Relaxed structures: amorphous Si41B28Y16Al15 oxide

A learned potential made each cell by melting and quenching, and DFT then relaxed it at 0 K.

A cell of the glass, with its volume free (Al6B10O63Si15Y6), relaxed in r2SCAN+rVV10:
100
Lattice="10.7292 0 0 0 10.7292 0 0 0 10.7292" pbc="T T T"
O 6.016 9.213 0.153
O 0.507 8.496 0.369
B 8.036 6.39 0.612
O 9.011 9.673 0.6
Al 7.361 10.328 0.573
O 10.557 4.341 0.737
O 6.703 6.611 0.732
O 4.049 0.786 0.769
O 0.271 0.805 1.147
O 4.802 4.53 1.171
O 9.02 7.12 1.152
Si 3.318 3.884 1.284
Si 9.864 8.484 1.297
Al 5.987 8.021 1.54
O 7.032 0.852 1.69
O 2.114 4.875 1.743
O 7.487 3.17 1.883
O 4.328 7.772 1.905
B 7.828 1.892 1.965
Si 0.546 4.661 2.176
B 10.416 0.998 2.285
Al 3.941 1.139 2.49
O 3.56 2.861 2.526
O 7.12 8.907 2.505
O 9.098 1.49 2.606
O 10.183 8.661 2.847
B 3.608 7.304 2.915
O 10.634 5.886 2.97
Y 5.789 3.77 3.067
O 2.759 0.097 3.157
O 0.419 3.44 3.282
O 2.375 7.845 3.285
O 7.002 5.546 3.426
O 0.175 0.678 3.574
O 5.171 1.372 3.736
O 4.13 6.314 3.773
Al 10.124 7.243 3.855
Al 7.727 9.225 4.124
Si 1.649 0.36 4.232
Al 9.089 1.179 4.452
O 8.416 7.529 4.545
B 0.242 3.296 4.634
O 7.419 1.789 4.81
Si 7.291 6.298 4.764
Si 1.975 8.177 4.815
Si 6.089 0.826 4.94
O 6.352 9.985 4.919
O 9.018 10.191 4.953
O 1.489 9.715 5.131
O 9.886 2.605 5.169
O 0.527 7.488 5.229
O 1.825 1.514 5.303
O 5.54 4.023 5.323
Si 4.371 6.676 5.358
O 5.975 7.006 5.49
O 1.105 3.75 5.629
O 3.305 7.869 5.713
O 3.474 3.1 5.764
B 4.253 4.173 5.791
O 8.057 5.361 5.915
B 2.145 2.755 5.985
O 3.868 5.417 6.239
O 5.551 1.276 6.492
Y 10.359 9.146 6.699
Y 7.001 3.291 6.799
O 3.266 0.066 7.214
B 7.902 5.949 7.223
O 8.376 1.701 7.391
O 8.606 7.132 7.416
O 1.957 2.43 7.476
Y 10.419 2.659 7.478
O 0.474 0.347 7.579
Si 4.75 0.539 7.717
Si 2.001 0.833 7.849
O 7.065 5.28 7.998
O 5.562 9.994 8.216
B 8.164 8.175 8.266
O 8.935 9.268 8.33
O 0.843 8.64 8.555
O 9.923 4.259 8.696
O 4.469 1.583 8.945
O 6.971 7.938 8.879
Si 8.068 1.663 9.037
O 7.004 2.913 9.089
O 4.284 8.069 9.317
Si 5.685 8.821 9.307
O 4.408 5.697 9.358
O 2.116 0.772 9.516
O 9.629 1.752 9.523
B 3.712 6.813 9.52
O 7.435 0.4 9.756
O 10.583 6.442 9.756
Si 0.979 7.585 9.762
O 2.387 6.842 9.918
Y 10.608 10.585 9.938
Y 6.142 4.745 10.074
Si 9.948 5.002 10.1
Si 3.436 1.535 10.236
O 8.362 5.315 10.533
O 2.976 3.043 10.642

A cell of the glass, with its volume free (Al5B11O63Si15Y6), relaxed in r2SCAN+rVV10:
100
Lattice="10.9034 0 0 0 10.9034 0 0 0 10.9034" pbc="T T T"
O 10.83 5.562 0.03
O 1.368 9.964 0.057
B 9.429 3.186 0.429
Si 3.648 6.625 0.485
O 8.63 7.012 0.451
Si 10.242 7.013 0.481
Al 2.789 10.789 0.601
O 2.366 1.673 0.675
O 8.296 3.871 0.709
O 4.716 5.446 0.729
Y 6.96 5.512 0.761
Si 7.563 0.412 1.26
Al 1.286 2.951 1.399
O 10.447 3.108 1.426
O 7.599 9.619 1.465
O 0.063 7.636 1.745
O 6.121 0.93 1.803
O 3.147 6.951 2.01
O 3.25 9.915 2.033
O 8.734 0.979 2.187
O 2.125 4.285 2.221
O 5.165 3.326 2.468
B 7.494 9.035 2.729
O 6.444 5.891 2.918
Si 5.467 1.863 2.962
Y 4.193 5.118 3.039
Y 1.646 8.117 2.952
O 8.449 8.153 3.105
O 1.246 2.191 3.155
Y 9.886 2.224 3.439
O 4.1 1.093 3.474
O 6.405 9.382 3.478
Si 3.49 10.534 3.504
Si 1.768 3.659 3.724
O 1.898 10.365 3.972
O 9.596 6.326 4.052
O 0.258 4.224 4.173
B 6.695 5.419 4.184
B 8.842 7.451 4.218
O 6.428 1.872 4.29
O 7.547 4.293 4.306
O 1.261 6.703 4.501
O 4.299 9.507 4.487
O 3.007 4.031 4.614
B 5.655 9.245 4.613
Si 0.022 5.734 4.793
O 10.495 0.634 4.986
Si 7.249 2.952 5.158
O 5.997 5.877 5.254
Si 0.964 10.75 5.257
O 8.713 2.321 5.442
O 8.535 7.833 5.48
O 6.161 8.907 5.837
O 0.554 9.245 5.815
O 8.347 10.395 6.207
O 1.862 0.571 6.348
Al 9.233 0.945 6.434
O 10.718 5.365 6.367
Si 7.752 8.954 6.371
O 6.52 3.196 6.573
O 2.717 8.161 7.023
Si 1.157 8.546 7.139
Y 6.241 6.405 7.435
B 0.327 5.908 7.489
O 0.328 7.281 7.61
B 6.981 3.792 7.726
O 10.327 1.057 7.825
O 7.71 8.296 7.84
B 3.734 8.592 7.836
Al 1.119 0.687 7.885
O 7.695 4.861 7.909
O 7.938 1.402 8.087
O 3.781 9.909 8.165
O 4.638 7.705 8.348
O 5.638 0.772 8.372
O 4.952 4.809 8.394
O 0.963 9.702 8.372
B 6.661 1.619 8.469
O 0.842 5.128 8.484
O 6.367 2.994 8.859
O 2.063 1.561 8.959
B 5.021 3.672 9.021
Si 4.851 10.558 9.211
Al 9.139 1.089 9.418
B 5.284 7.959 9.742
O 5.851 9.365 9.675
O 4.153 2.987 9.809
O 9.813 10.367 9.841
O 6.391 7.074 9.908
Si 0.266 9.516 9.916
Si 1.223 5.2 10.049
Y 7.972 8.771 10.045
Si 2.697 2.411 10.109
O 10.576 8.025 10.097
O 9.709 2.505 10.192
O 4.071 0.257 10.443
O 2.417 6.211 10.385
O 1.673 3.678 10.52
O 7.708 0.523 10.552
O 4.263 7.964 10.731

A cell of the glass, with its volume free (Al6B10O63Si15Y6), relaxed in r2SCAN+rVV10:
100
Lattice="10.9573 0 0 0 10.9573 0 0 0 10.9573" pbc="T T T"
Si 7.177 0.53 0.023
Al 8.584 3.318 0.117
Y 10.42 0.263 0.175
O 8.308 1.597 0.479
B 2.065 3.511 0.896
Y 6.353 6.19 1.087
O 1.656 4.764 1.152
O 9.262 9.378 1.222
O 6.38 10.896 1.277
O 9.526 3.894 1.418
O 3.759 0.596 1.513
O 0.994 0.576 1.598
O 2.393 2.774 2.033
O 4.279 6.711 2.077
Si 2.365 1.145 2.171
O 4.662 9.253 2.22
Si 5.052 10.834 2.197
O 5.311 4.622 2.266
B 9.352 9.682 2.556
B 4.266 5.317 2.652
O 7.673 6.691 2.68
O 9.139 0.036 2.902
Al 1.59 4.805 2.94
Si 3.952 8.042 2.937
Si 9.73 3.768 2.985
O 2.347 8.313 3.195
O 0.29 3.774 3.518
O 3.234 5.05 3.481
O 9.786 8.782 3.473
O 5.416 0.447 3.642
O 8.905 2.504 3.607
B 8.314 6.243 3.744
O 2.517 0.855 3.78
O 9.098 5.066 3.754
O 0.896 6.212 3.95
Si 9.198 1.03 4.191
Si 1.487 7.633 4.386
O 4.616 7.831 4.427
O 10.68 0.947 4.834
B 9.94 8.795 4.843
O 8.431 6.796 5
Si 2.911 1.373 5.229
O 3.973 2.646 5.202
O 0.266 8.343 5.231
O 8.082 0.728 5.321
Y 6.025 1.392 5.371
B 3.964 7.995 5.59
B 4.462 3.856 5.658
O 5.863 3.888 5.703
Y 10.369 5.49 5.699
O 2.582 7.687 5.673
O 9.024 9.131 5.767
B 0.426 1.071 5.989
O 3.76 0.257 6.056
O 1.605 1.763 6.066
O 3.778 4.86 6.199
O 10.393 3.443 6.378
O 8.266 4.353 6.447
Al 8.048 7.622 6.533
O 4.487 8.582 6.686
B 9.143 3.311 6.776
O 1.358 5.795 6.85
Si 6.746 4.751 6.868
O 0.068 0.27 7.047
O 6.64 6.351 6.984
Al 3.616 9.988 7.291
Si 2.78 5.234 7.43
O 9.484 6.888 7.404
O 6.195 0.752 7.456
O 8.676 2.248 7.52
Y 8.44 10.687 7.47
Al 1.846 7.491 7.571
O 1.941 9.39 7.592
O 7.323 8.772 7.679
O 3.327 6.628 8.105
O 6.309 3.979 8.226
Si 0.609 10.227 8.248
O 2.7 3.938 8.35
O 10.193 9.302 8.277
Si 5.203 0.714 8.748
O 3.837 1.633 8.7
Si 10.112 7.67 8.707
Y 5.662 7.824 8.746
B 9.302 2.186 8.797
O 4.587 10.141 8.761
O 0.708 7.364 8.868
O 9.619 0.934 9.135
Si 3.296 2.964 9.493
O 9.417 3.292 9.551
Si 5.902 4.392 9.749
O 0.992 10.726 9.685
O 5.538 5.941 9.837
O 6.079 1.207 10.003
O 9.207 7.606 10.01
O 7.937 10.314 10.137
O 4.605 3.563 10.213
O 2.161 2.842 10.629
O 7.098 4.225 10.845
O 6.605 8.052 10.854
Al 8.192 8.718 10.872

A cell of the glass, with its volume free (Al5B11O65Si16Y6), relaxed in r2SCAN+rVV10:
103
Lattice="10.9135 0 0 0 10.9135 0 0 0 10.9135" pbc="T T T"
O 9.481 10.203 0.083
B 4.012 9.627 0.152
O 5.429 9.286 0.287
O 7.797 8.022 0.524
Si 0.076 2.806 0.72
O 9.524 2.139 0.771
Al 9.48 8.619 0.812
B 5.768 2.466 1.009
Si 8.084 1.625 1.192
O 7.061 2.961 1.204
Si 6.375 8.348 1.242
O 3.261 9.883 1.241
O 5.624 6.907 1.432
Al 4.065 6.039 1.555
O 5.275 1.47 1.731
O 4.826 4.495 2.04
O 0.672 2.917 2.208
O 10.011 8.379 2.418
Al 2.271 10.629 2.43
O 0.676 0.475 2.496
O 8.087 0.844 2.573
O 2.785 6.436 2.612
O 6.687 9.086 2.653
B 0.626 1.756 3.005
O 3.129 1.113 3.113
Si 4.702 1.317 3.232
Si 5.153 4.269 3.616
B 9.952 7.787 3.628
O 6.68 4.606 3.838
O 2.1 9.525 3.803
B 8.623 1.075 3.852
O 9.257 6.585 3.876
O 5.522 0.192 4.001
Si 5.971 9.551 4.024
O 4.85 2.714 4.052
Si 2.576 5.958 4.138
O 4.602 8.681 4.11
O 0.572 1.943 4.339
O 8.511 2.403 4.276
O 9.2 0.12 4.546
O 3.864 4.92 4.451
Al 7.828 5.734 4.463
O 1.267 5.154 4.594
O 10.652 8.225 4.747
Si 3.13 8.738 4.765
O 6.733 6.966 4.942
Y 2.381 2.94 5.025
Y 0.292 10.569 5.026
O 2.655 7.241 5.133
O 6.881 9.468 5.367
O 8.863 4.713 5.569
Si 8.592 3.105 5.716
O 2.449 0.843 5.792
Y 10.567 6.312 5.884
Si 7.025 8.014 6.103
O 3.161 9.505 6.194
B 3.259 10.874 6.353
O 7.195 2.873 6.512
O 9.729 2.43 6.675
O 5.827 5.158 6.815
O 1.647 3.682 6.86
O 8.388 7.608 6.871
O 4.604 2.741 6.965
O 4.319 0.319 7.176
Si 5.952 3.628 7.183
O 5.775 8.049 7.224
O 0.276 10.526 7.164
B 4.262 1.613 7.833
Al 5.286 6.447 7.86
O 3.631 6.189 8.245
O 10.51 6.456 8.168
Si 9.824 2.235 8.255
Si 1.973 3.077 8.269
B 0.73 9.991 8.282
O 0.956 8.645 8.428
O 3.008 1.864 8.472
Y 5.421 9.862 8.648
O 0.559 2.111 8.656
O 9.16 0.926 8.875
O 5.326 1.379 8.916
O 6.166 3.605 8.865
O 9.305 3.574 8.986
Y 8.36 7.32 9.064
O 7.631 9.672 9.083
Si 0.432 7.362 9.244
O 6.324 6.506 9.287
O 2.257 4.182 9.392
B 5.58 2.557 9.53
O 0.993 10.745 9.452
Si 2.879 5.682 9.56
B 0.931 1.114 9.71
O 3.666 9.675 9.771
Si 8.456 10.788 9.923
O 1.659 6.642 9.986
B 9.506 4.384 10.098
O 8.538 5.287 10.388
O 10.215 7.743 10.36
O 7.436 0.813 10.838
O 5.154 2.925 10.783
O 3.935 5.639 10.788
O 1.082 1.745 10.89
O 10.661 4.199 10.864
Y 6.378 5.119 10.894

A cell of the glass, with its volume free (Al6B10O63Si15Y6), relaxed in r2SCAN+rVV10:
100
Lattice="11.0015 0 0 0 11.0015 0 0 0 11.0015" pbc="T T T"
Si 0.737 0.611 0.023
O 7.17 7.545 0.01
O 9.443 3.428 0.119
Y 4.527 10.378 0.207
B 6.954 8.919 0.351
O 10.369 10.744 0.365
O 2.46 5.925 0.629
O 5 6.003 0.797
Y 9.681 5.737 0.948
Al 6.666 6.116 0.927
Si 3.724 6.942 0.922
O 8.353 9.481 0.912
O 1.359 1.358 1.34
O 5.177 0.998 1.42
Si 5.536 2.542 1.382
O 7.137 2.994 1.422
O 6.059 9.117 1.459
O 7.75 5.809 2.262
B 1.297 1.969 2.541
O 4.842 3.401 2.549
O 3.631 7.424 2.468
Al 7.396 9.52 2.544
O 10.55 4.754 2.773
O 7.639 0.149 2.987
O 9.805 7.126 2.977
O 2.402 2.558 3.09
O 0.114 1.937 3.239
Y 8.374 3.724 3.403
O 1.344 6.772 3.367
Si 3.618 3.477 3.588
Si 10.912 6.103 3.62
Si 2.913 6.596 3.641
O 3.195 5.019 3.673
O 7.322 8.362 3.847
Al 8.256 6.853 3.93
Si 6.958 0.794 4.272
O 5.392 0.32 4.356
O 7.181 2.335 4.457
Si 10.8 1.936 4.829
O 8.049 5.277 4.786
O 9.915 0.584 5.016
O 3.474 7.209 5.004
O 4.102 3.049 5.082
O 9.903 3.189 5.21
O 10.725 5.977 5.233
O 2.888 0.084 5.286
O 8.921 7.524 5.613
Si 4.453 10.899 5.576
O 7.688 10.935 5.557
O 1.17 1.679 5.662
B 9.046 10.943 5.794
B 1.744 0.474 5.931
O 0.18 8.299 5.928
O 4.85 9.321 5.898
B 10.276 7.172 6.023
B 4.483 3.709 6.207
O 5.66 4.44 6.281
Si 4.135 7.871 6.289
Y 7.321 8.764 6.361
O 5.594 7.089 6.624
Y 9.253 4.716 6.672
O 9.46 10.092 6.794
O 1.163 10.611 6.831
O 4.857 0.731 6.903
Si 0.003 9.494 6.978
O 3.639 3.701 7.302
Si 5.916 5.637 7.359
O 10.214 6.586 7.382
O 3.128 7.878 7.478
O 7.406 5.739 7.977
O 6.816 10.472 8.077
Si 5.304 0.058 8.308
B 3.73 4.553 8.379
O 10.044 3.728 8.506
O 4.795 5.417 8.526
O 0.176 8.936 8.495
O 7.683 8.337 8.553
Al 10.763 7.253 8.856
O 4.247 10.013 8.893
Y 2.408 8.892 9.207
B 7.484 9.685 9.158
O 2.731 4.531 9.287
O 5.131 1.193 9.476
O 7.036 2.617 9.472
O 1.324 6.797 9.502
Al 7.874 6.79 9.481
O 8.737 10.243 9.68
B 5.784 2.328 9.875
Si 10.593 3.302 9.939
O 0.323 1.856 10.024
O 9.584 6.844 10.036
Si 1.821 5.438 10.243
O 6.52 9.698 10.262
O 1.948 10.673 10.514
O 0.515 4.546 10.616
O 7.588 5.24 10.659
Al 7.732 3.49 10.802
O 5.163 3.092 10.857
O 3.605 8.253 10.985
B 9.172 10.188 10.965

A cell of the glass, with its volume free (Al6B10O63Si15Y6), relaxed in r2SCAN+rVV10:
100
Lattice="10.8953 0 0 0 10.8953 0 0 0 10.8953" pbc="T T T"
O 2.547 9.922 0.021
Si 4.011 4.104 0.215
Si 10.218 0.245 0.37
O 6.872 6.235 0.364
O 4.61 8.251 0.355
O 6.735 9.709 0.493
O 0.027 9.677 0.642
O 6.941 1.714 0.724
B 6.377 2.909 0.702
Si 7.759 4.942 0.662
B 8.174 9.542 0.668
B 4.15 0.596 0.979
O 3.15 1.5 1.188
O 1.475 7.744 1.241
Si 1.534 9.347 1.223
O 0.708 5.27 1.441
O 10.002 3.053 1.645
O 6.914 3.871 1.574
O 9.03 5.398 1.605
Y 10.112 7.55 1.621
Al 5.447 9.255 1.661
O 4.165 4.229 1.816
O 10.004 0.753 1.924
O 4.466 10.659 2.039
Si 10.373 4.55 2.066
O 8.536 9.398 2.107
B 9.692 1.962 2.364
O 1.712 10.083 2.617
O 6.262 8.767 3.092
Y 2.583 0.969 3.332
Si 3.692 4.482 3.294
Si 7.507 9.759 3.434
O 7.004 0.403 3.52
O 2.408 3.553 3.537
O 9.568 6.928 3.62
O 9.194 2.036 3.701
O 3.54 6.038 3.668
O 10.578 4.536 3.762
O 0.569 1.936 4.103
O 4.896 3.808 4.245
B 10.254 1.408 4.422
Y 7.023 2.28 4.48
Al 1.043 3.577 4.579
Si 9.589 5.698 4.604
B 2.956 6.709 4.738
O 8.292 9.482 4.856
O 8.343 4.745 5.006
O 1.619 6.295 4.993
O 10.111 0.428 5.286
O 2.895 1.318 5.397
O 3.57 7.568 5.534
B 4.935 4.121 5.61
O 10.392 6.091 5.974
B 0.747 6.644 5.987
Si 9.29 10.101 5.968
O 1.305 3.801 6.249
O 6.085 3.798 6.201
O 3.852 4.701 6.238
O 10.397 8.961 6.276
O 7.568 1.655 6.383
Al 7.45 4.866 6.528
O 6.79 6.449 6.566
O 4.752 0.58 6.956
Si 3.226 1.114 6.952
O 1.086 7.485 7.051
Si 2.599 4.062 7.168
O 6.442 8.957 7.271
B 0.057 8.408 7.376
O 8.85 10.656 7.435
Y 3.575 7.094 7.599
Si 7.95 1.072 7.819
O 3.165 2.655 7.764
Si 6.831 7.49 7.77
O 8.271 4.365 7.934
Al 5.496 10.262 7.884
O 2.286 0.347 8.004
O 2.372 5.274 8.208
O 8.26 7.382 8.531
O 10.532 8.626 8.648
O 6.73 0.383 8.766
O 5.611 6.985 8.797
O 4.301 9.377 8.806
O 8.517 2.186 8.87
B 8.355 3.57 8.998
O 2.636 7.673 9.533
Si 9.469 7.738 9.531
Y 2.305 1.467 9.885
Si 3.515 8.889 10.104
O 10.365 6.6 10.241
O 8.29 4.099 10.283
O 0.256 1.173 10.401
Y 1.629 5.909 10.422
O 2.589 3.648 10.517
Al 5.416 6.75 10.524
Al 6.595 0.404 10.555
O 4.763 0.486 10.643
O 4.077 5.655 10.623
O 5.355 3.266 10.709
O 8.687 10.748 10.827
O 8.743 8.373 10.876
